Relaxed point defects in InGaAs2 (I-42d)

Each is one defect in a periodic cell, named by the atoms that it adds and removes. Nearby atoms may have rearranged, and its site needn't be the most stable one. Unless it was free, the lattice is the bulk crystal's, which may come from another functional.

One In vacancy (As32Ga16In15, net moment 1.2 μB), relaxed in r2SCAN+rVV10:
63
Lattice="-11.7494 0 0 0 -11.7494 0 17.6241 17.6241 11.6564" pbc="T T T"
Ga -8.863 -8.868 0.028
In 0 -5.875 0.001
Ga -2.887 -2.881 0.028
As -1.464 -1.292 1.234
As 1.464 1.292 1.234
As -7.508 -7.358 1.457
As -1.616 -7.357 1.459
As -4.241 -4.391 1.457
As 1.616 -4.392 1.459
As -7.5 -1.471 1.454
As -4.25 1.471 1.454
In -0.052 -2.851 2.812
Ga -2.87 -0.047 2.827
Ga 2.87 0.047 2.827
In 0.052 2.851 2.812
Ga -2.923 -5.872 2.914
Ga 2.923 -5.877 2.914
In -5.875 -2.93 2.915
In -5.874 2.93 2.915
As -1.45 -4.521 4.349
As 1.466 -1.315 4.339
As -1.466 1.315 4.339
As 1.45 4.521 4.349
As 4.406 -4.562 4.371
As -4.378 -1.311 4.355
As 4.378 1.311 4.355
As -4.406 4.562 4.371
In 2.927 -2.931 5.816
Ga 0 0 5.803
Ga 5.875 0 5.826
In -2.927 2.931 5.816
In 2.943 2.948 5.836
Ga 0 5.875 5.826
Ga 5.875 5.875 5.849
In 8.806 8.802 5.836
As 1.313 1.468 7.281
As 7.186 1.497 7.298
As 4.56 4.408 7.313
As 10.396 4.425 7.303
As 1.353 7.324 7.303
As 7.19 7.341 7.313
As 4.563 10.252 7.298
As 10.437 10.281 7.281
Ga 11.747 2.952 8.738
Ga 11.752 8.798 8.738
In 2.945 11.75 8.738
In 8.805 11.749 8.738
Ga 5.922 3.005 8.825
In 8.726 5.822 8.839
In 3.024 5.927 8.839
Ga 5.828 8.745 8.825
As 13.232 4.259 10.193
As 10.267 7.491 10.193
As 7.345 10.124 10.198
As 13.233 10.116 10.196
As 4.404 13.375 10.198
As 10.266 13.383 10.196
As 7.167 4.411 10.418
As 4.583 7.338 10.418
Ga 14.743 8.762 11.624
Ga 8.756 14.737 11.624
In 11.749 5.875 11.651
In 11.749 11.749 11.655
